Relaxed surfaces of LaCa2Cu4O8 (P2/c)

Miller indices refer to the conventional cell with roughly a = 6.8 Å, b = 6.3 Å, c = 11.2 Å, beta = 128.1°. A slab's termination, or an adsorbate's site, needn't be the most stable one. Unless it was free, the lattice is the bulk crystal's, which may come from another functional.

A (120) slab with O added as an adsorbate (16 Ca, 32 Cu, 8 La and 65 O atoms, net moment 0.4 μB), relaxed in RPBE with the first 60 atoms held:
121
Lattice="11.2905 0 0 -2.8338 12.7703 0 0 0 26.1866" pbc="T T F"
O 2.71 3.641 6.911
O 5.611 10.034 6.901
O -0.067 3.606 6.974
O 8.431 9.914 6.957
O 2.878 9.789 7.214
O 5.39 3.286 7.289
O 8.373 3.145 7.356
Cu 1.307 4.832 7.368
O -0.058 9.547 7.437
Cu 4.2 11.128 7.439
Cu 7.048 11.149 7.361
Cu 9.725 4.693 7.483
La 10.252 1.63 7.58
Cu 4.129 4.637 7.574
Cu -1.378 10.998 7.601
Cu 6.895 4.48 7.674
La 9.344 7.923 7.716
Cu 1.365 10.921 7.682
Ca 6.736 1.52 7.814
O -0.103 6.168 7.803
Ca 1.617 7.963 7.805
O 5.619 12.482 7.776
Ca 3.108 1.625 7.906
O 2.815 5.967 7.925
Ca 5.357 7.998 7.853
O 8.51 12.313 7.912
O 8.253 5.825 8.022
O 2.761 12.283 7.998
O 5.475 5.693 8.412
O 0 12.107 8.453
O 7.045 8.271 9.474
O 1.49 1.915 9.582
O 4.22 8.236 9.78
O 9.93 1.648 9.864
O 4.271 1.803 9.856
O -1.481 7.985 9.99
O 7.027 1.483 10.119
O 1.447 7.832 10.126
Cu 0.063 2.991 10.341
Ca -1.679 12.485 10.328
Ca -0.157 6.06 10.418
Ca 7.264 6.077 10.353
Cu 8.421 9.295 10.443
Cu 5.621 9.442 10.356
Ca 5.775 12.493 10.421
Cu 8.48 2.821 10.514
Cu 2.845 2.959 10.503
La 3.467 6.085 10.483
Cu 2.781 9.271 10.539
La 2.118 12.38 10.496
Cu 5.714 2.836 10.657
Cu -0.061 9.141 10.674
O 9.873 4.144 10.888
O 1.501 4.341 10.853
O 7.074 10.615 10.866
O 4.119 10.731 10.862
O 4.303 3.997 11.281
O 1.33 10.294 11.3
O 7.129 3.924 11.431
O -1.506 10.329 11.401
O 2.93 0.184 12.266
O 5.513 6.589 12.262
O 0.053 0.206 12.355
O 8.355 6.464 12.466
O 2.845 12.726 12.745
O 2.791 6.35 12.83
O -0.14 6.148 12.853
O 5.722 12.558 12.854
Cu 1.457 1.323 13.023
Cu 6.924 7.626 13.074
Cu 4.286 1.228 13.177
Cu 9.922 1.192 13.193
La 9.166 4.345 13.215
Cu -1.48 7.487 13.249
La 7.803 10.825 13.238
Cu 7.141 1.073 13.315
Ca 1.541 4.415 13.314
Ca 5.33 4.467 13.333
Cu 4.152 7.679 13.254
Ca 4.028 10.767 13.341
Cu 1.328 7.504 13.405
Ca 0.219 10.837 13.362
O -0.04 2.612 13.621
O 5.62 8.973 13.643
O 2.889 2.458 13.733
O 5.728 2.261 13.928
O 8.386 8.578 13.867
O 2.705 8.858 13.968
O 8.503 2.196 14.082
O -0.125 8.562 14.068
O -1.611 11.08 14.745
O 7.105 4.769 15.316
O 1.672 11.486 15.518
O 4.347 4.611 15.635
O 9.832 4.506 15.74
O 7.191 10.855 15.782
Ca -0.31 2.479 15.911
Ca 6.948 2.497 15.914
O 1.413 4.314 15.885
Ca 5.847 8.907 15.949
Ca -1.613 8.969 15.911
O 4.353 10.933 15.952
Cu -2.6 12.191 15.958
La 3.286 2.42 16.068
Cu 8.48 5.808 16.119
Cu 5.695 5.929 16.057
Cu 2.891 5.782 16.179
O 1.719 0.663 16.326
Cu 0.014 5.645 16.283
La 2.085 9.069 16.295
Cu 3.124 12.42 16.304
O 4.266 7.213 16.412
Cu 5.89 12.086 16.36
O 7.158 7.091 16.476
Cu -0.046 11.737 16.461
O 1.398 6.859 16.638
O 10.133 0.504 16.67
O 5.062 1.263 16.682
O -1.39 6.808 16.743
O 7.479 0.506 16.951
O 0.133 9.937 17.037

A (120) slab with O2H added as an adsorbate (16 Ca, 32 Cu, 1 H, 8 La and 66 O atoms), relaxed in RPBE with the first 60 atoms held:
123
Lattice="11.2905 0 0 -2.8338 12.7703 0 0 0 26.1866" pbc="T T F"
O 2.71 3.641 6.911
O 5.611 10.034 6.901
O -0.067 3.606 6.974
O 8.431 9.914 6.957
O 2.878 9.789 7.214
O 5.39 3.286 7.289
O 8.373 3.145 7.356
Cu 1.307 4.832 7.368
O -0.058 9.547 7.437
Cu 4.2 11.128 7.439
Cu 7.048 11.149 7.361
Cu 9.725 4.693 7.483
La 10.252 1.63 7.58
Cu 4.129 4.637 7.574
Cu -1.378 10.998 7.601
Cu 6.895 4.48 7.674
La 9.344 7.923 7.716
Cu 1.365 10.921 7.682
Ca 6.736 1.52 7.814
O -0.103 6.168 7.803
Ca 1.617 7.963 7.805
O 5.619 12.482 7.776
Ca 3.108 1.625 7.906
O 2.815 5.967 7.925
Ca 5.357 7.998 7.853
O 8.51 12.313 7.912
O 8.253 5.825 8.022
O 2.761 12.283 7.998
O 5.475 5.693 8.412
O 0 12.107 8.453
O 7.045 8.271 9.474
O 1.49 1.915 9.582
O 4.22 8.236 9.78
O 9.93 1.648 9.864
O 4.271 1.803 9.856
O -1.481 7.985 9.99
O 7.027 1.483 10.119
O 1.447 7.832 10.126
Cu 0.063 2.991 10.341
Ca -1.679 12.485 10.328
Ca -0.157 6.06 10.418
Ca 7.264 6.077 10.353
Cu 8.421 9.295 10.443
Cu 5.621 9.442 10.356
Ca 5.775 12.493 10.421
Cu 8.48 2.821 10.514
Cu 2.845 2.959 10.503
La 3.467 6.085 10.483
Cu 2.781 9.271 10.539
La 2.118 12.38 10.496
Cu 5.714 2.836 10.657
Cu -0.061 9.141 10.674
O 9.873 4.144 10.888
O 1.501 4.341 10.853
O 7.074 10.615 10.866
O 4.119 10.731 10.862
O 4.303 3.997 11.281
O 1.33 10.294 11.3
O 7.129 3.924 11.431
O -1.506 10.329 11.401
O 2.913 0.184 12.279
O 5.549 6.571 12.291
O 0.064 0.182 12.377
O 8.369 6.518 12.457
O 2.798 6.325 12.805
O 5.732 12.54 12.829
O 2.811 12.698 12.773
O -0.139 6.162 12.856
Cu 1.456 1.339 13.016
Cu 9.913 1.203 13.138
Cu 6.953 7.656 13.086
Cu 4.272 1.206 13.244
La 9.163 4.39 13.176
Cu 4.178 7.647 13.217
La 7.74 10.86 13.242
Cu 7.102 1.055 13.319
Ca 1.518 4.416 13.273
Cu -1.471 7.526 13.283
Ca 3.991 10.738 13.306
Ca 0.17 10.775 13.314
Ca 5.332 4.424 13.374
Cu 1.322 7.486 13.37
O -0.063 2.64 13.54
O 5.624 8.979 13.617
O 2.875 2.498 13.724
O 8.403 8.664 13.91
O 2.73 8.783 13.876
O 8.497 2.226 13.969
O 5.688 2.223 14.121
O -0.096 8.561 14.141
O -1.534 11.221 15.063
O 7.051 4.775 15.283
O 1.421 11.097 15.387
O 9.73 4.484 15.727
O 4.284 4.644 15.664
O 7.016 10.965 15.724
Ca -0.349 2.486 15.849
Ca 7.239 2.499 15.836
O 1.346 4.291 15.858
Ca 5.83 8.937 15.929
O 4.188 10.841 15.85
Cu -0.089 12.276 15.939
La 3.182 2.561 16.037
Ca -1.617 9 15.997
Cu 8.432 12.329 16.009
Cu 8.405 5.814 16.097
Cu 5.626 5.978 16.065
O 1.376 0.945 16.245
Cu 2.824 5.787 16.208
La 2.161 8.886 16.209
Cu 2.789 12.164 16.169
Cu -0.061 5.595 16.276
Cu 5.6 12.128 16.266
O 4.155 7.321 16.4
O 7.122 7.125 16.456
O 4.254 0.605 16.579
O 9.755 0.656 16.557
O -1.446 6.771 16.743
O 1.301 6.796 16.72
O 7.026 0.453 16.803
O 0.154 9.591 17.39
H -0.535 7.998 18.283
O -0.741 8.954 18.388

A (120) slab (16 Ca, 32 Cu, 8 La and 64 O atoms), relaxed in RPBE with the first 60 atoms held:
120
Lattice="11.2905 0 0 -2.8338 12.7703 0 0 0 26.1866" pbc="T T F"
O 2.71 3.641 6.911
O 5.611 10.034 6.901
O -0.067 3.606 6.974
O 8.431 9.914 6.957
O 2.878 9.789 7.214
O 5.39 3.286 7.289
O 8.373 3.145 7.356
Cu 1.307 4.832 7.368
O -0.058 9.547 7.437
Cu 4.2 11.128 7.439
Cu 7.048 11.149 7.361
Cu 9.725 4.693 7.483
La 10.252 1.63 7.58
Cu 4.129 4.637 7.574
Cu -1.378 10.998 7.601
Cu 6.895 4.48 7.674
La 9.344 7.923 7.716
Cu 1.365 10.921 7.682
Ca 6.736 1.52 7.814
O -0.103 6.168 7.803
Ca 1.617 7.963 7.805
O 5.619 12.482 7.776
Ca 3.108 1.625 7.906
O 2.815 5.967 7.925
Ca 5.357 7.998 7.853
O 8.51 12.313 7.912
O 8.253 5.825 8.022
O 2.761 12.283 7.998
O 5.475 5.693 8.412
O 0 12.107 8.453
O 7.045 8.271 9.474
O 1.49 1.915 9.582
O 4.22 8.236 9.78
O 9.93 1.648 9.864
O 4.271 1.803 9.856
O -1.481 7.985 9.99
O 7.027 1.483 10.119
O 1.447 7.832 10.126
Cu 0.063 2.991 10.341
Ca -1.679 12.485 10.328
Ca -0.157 6.06 10.418
Ca 7.264 6.077 10.353
Cu 8.421 9.295 10.443
Cu 5.621 9.442 10.356
Ca 5.775 12.493 10.421
Cu 8.48 2.821 10.514
Cu 2.845 2.959 10.503
La 3.467 6.085 10.483
Cu 2.781 9.271 10.539
La 2.118 12.38 10.496
Cu 5.714 2.836 10.657
Cu -0.061 9.141 10.674
O 9.873 4.144 10.888
O 1.501 4.341 10.853
O 7.074 10.615 10.866
O 4.119 10.731 10.862
O 4.303 3.997 11.281
O 1.33 10.294 11.3
O 7.129 3.924 11.431
O -1.506 10.329 11.401
O 2.906 0.164 12.297
O 5.561 6.565 12.259
O 0.07 0.197 12.39
O 8.383 6.494 12.41
O -0.102 6.146 12.843
O 2.817 6.341 12.806
O 5.738 12.535 12.828
O 2.786 12.653 12.819
Cu 1.461 1.349 13.02
Cu 6.974 7.653 13.037
Cu 9.911 1.22 13.151
La 9.212 4.408 13.208
Cu -1.446 7.53 13.193
Cu 4.209 7.667 13.175
La 7.738 10.879 13.197
Cu 7.076 1.052 13.333
Cu 4.27 1.197 13.252
Ca 1.549 4.429 13.271
Ca 5.406 4.415 13.343
Ca 4.076 10.766 13.268
Cu 1.335 7.494 13.353
Ca 0.238 10.773 13.36
O -0.046 2.658 13.565
O 5.66 9.008 13.57
O 2.882 2.507 13.708
O 8.416 8.688 13.842
O 2.759 8.839 13.824
O 8.477 2.252 13.92
O -0.086 8.573 14.119
O 5.654 2.222 14.199
O -1.444 11.158 15.232
O 7.202 4.796 15.291
O 4.424 4.664 15.667
O 7.088 10.977 15.698
Ca 7.322 2.491 15.84
O 9.866 4.527 15.764
Ca -1.711 8.872 15.787
O 1.35 10.955 15.753
Ca -0.234 2.527 15.883
O 1.487 4.323 15.896
Ca 5.949 8.968 15.875
O 4.233 10.782 15.908
La 3.326 2.568 15.987
Cu 5.781 6.009 16.021
Cu 8.486 12.34 16.013
Cu 8.55 5.854 16.122
La 2.428 8.859 16.106
Cu -0.058 12.267 16.08
Cu 2.952 5.794 16.209
O 1.448 0.95 16.259
Cu 0.081 5.661 16.325
O 4.304 7.345 16.334
Cu 2.807 12.115 16.315
Cu 5.652 12.132 16.254
O 7.286 7.203 16.409
O 9.805 0.697 16.488
O 4.267 0.587 16.718
O 1.457 6.884 16.723
O 7.076 0.453 16.794
O -1.32 6.853 16.781
